Relaxed surfaces of CdBiLiCl6 (P312)

Miller indices refer to the conventional cell with roughly a = 6.6 Å, c = 5.9 Å. A slab's termination, or an adsorbate's site, needn't be the most stable one. Unless it was free, the lattice is the bulk crystal's, which may come from another functional.

A (0001) slab (6 Bi, 6 Cd, 36 Cl and 6 Li atoms), relaxed in r2SCAN+rVV10:
54
Lattice="6.5465 0 0 0 11.3389 0 0 0 32.1297" pbc="T T F"
Cl 5.477 9.36 8.523
Cl 2.276 0.029 8.577
Cl 5.324 1.975 8.55
Cl 2.14 3.669 8.612
Cl 5.577 5.776 8.553
Cl 2.099 7.582 8.567
Cd 6.539 0.067 9.719
Li 0.035 7.494 9.919
Li 3.258 2.052 9.998
Bi 0.024 3.973 10.009
Bi 3.256 9.254 10.035
Cl 4.552 0.105 11.538
Cl 0.907 9.473 11.512
Cl 1.152 1.662 11.554
Cl 4.199 3.685 11.644
Cl 1.075 5.894 11.631
Cl 4.506 7.461 11.614
Cd 3.272 5.616 13.015
Cd 0 0.034 13.306
Cl 2.278 0.105 14.525
Cl 5.58 9.337 14.549
Cl 5.288 1.893 14.577
Cl 2.199 3.679 14.57
Cl 5.446 5.744 14.589
Cl 2.125 7.484 14.559
Li 0.055 7.537 15.993
Li 3.218 1.867 16.137
Bi 6.531 3.765 16.063
Bi 3.289 9.435 16.067
Cl 4.373 0.074 17.541
Cl 1.148 1.814 17.571
Cl 4.24 3.667 17.581
Cl 0.995 5.774 17.604
Cl 4.532 7.563 17.553
Cl 1.074 9.349 17.56
Cd 3.273 5.703 18.824
Cd 0.001 11.285 19.115
Cl 2.199 0.224 20.498
Cl 5.314 1.792 20.516
Cl 5.621 9.354 20.486
Cl 2.366 3.803 20.618
Cl 5.268 5.774 20.592
Cl 2.121 7.331 20.576
Bi 0.017 3.584 22.094
Li 0.016 7.722 22.131
Bi 3.25 9.643 22.12
Li 3.239 1.825 22.211
Cd 3.281 5.737 22.411
Cl 1.133 9.339 23.518
Cl 4.243 0.106 23.577
Cl 1.175 1.912 23.563
Cl 4.342 3.69 23.606
Cl 0.997 5.699 23.553
Cl 4.496 7.645 23.58

A (0001) slab (8 Bi, 8 Cd, 48 Cl and 8 Li atoms), relaxed in r2SCAN+rVV10 with the first 22 atoms held:
72
Lattice="6.5465 0 0 0 11.3389 0 0 0 38.0197" pbc="T T F"
Li 3.273 1.89 16.065
Bi 0 3.78 16.065
Li 0 7.559 16.065
Bi 3.273 9.449 16.065
Cl 4.345 0.106 17.557
Cl 1.193 1.854 17.557
Cl 4.282 3.709 17.557
Cl 1.071 5.776 17.557
Cl 4.466 7.523 17.557
Cl 1.009 9.379 17.557
Cd 0 0 19.01
Cd 3.273 5.669 19.01
Cl 2.202 0.106 20.463
Cl 5.353 1.854 20.463
Cl 2.264 3.709 20.463
Cl 5.475 5.776 20.463
Cl 2.08 7.523 20.463
Cl 5.538 9.379 20.463
Li 3.273 1.89 21.955
Bi 0 3.78 21.955
Li 0 7.559 21.955
Bi 3.273 9.449 21.955
Cl 5.328 1.994 8.549
Cl 5.478 9.369 8.523
Cl 2.278 0.037 8.573
Cl 2.143 3.683 8.612
Cl 5.58 5.79 8.558
Cl 2.096 7.588 8.566
Cd 6.54 0.082 9.709
Li 0.035 7.502 9.928
Li 3.263 2.07 9.998
Bi 0.029 3.99 10.014
Bi 3.257 9.259 10.031
Cl 4.549 0.115 11.531
Cl 1.158 1.665 11.549
Cl 0.904 9.481 11.514
Cl 4.206 3.706 11.64
Cl 1.087 5.908 11.637
Cl 4.507 7.475 11.617
Cd 3.281 5.632 13.034
Cd 6.542 0.03 13.289
Cl 2.276 0.104 14.516
Cl 2.219 3.686 14.547
Cl 2.108 7.541 14.546
Cl 5.305 1.886 14.572
Cl 5.461 5.764 14.588
Cl 5.545 9.349 14.561
Cl 4.359 0.095 23.432
Cl 4.515 7.556 23.448
Cl 1.166 1.872 23.474
Cl 4.275 3.679 23.458
Cl 0.997 5.774 23.504
Cl 1.054 9.355 23.473
Cd 3.278 5.699 24.731
Cd 6.539 11.301 24.986
Cl 2.187 0.238 26.383
Cl 5.313 1.806 26.403
Cl 5.614 9.375 26.379
Cl 2.369 3.812 26.505
Cl 5.271 5.784 26.489
Cl 2.115 7.335 26.47
Bi 0.017 3.59 27.989
Li 0.01 7.739 28.022
Bi 3.244 9.66 28.006
Li 3.238 1.833 28.092
Cd 3.28 5.751 28.311
Cl 0.995 5.707 29.447
Cl 1.13 9.352 29.407
Cl 4.24 0.121 29.462
Cl 1.177 1.918 29.453
Cl 4.342 3.7 29.497
Cl 4.492 7.664 29.471
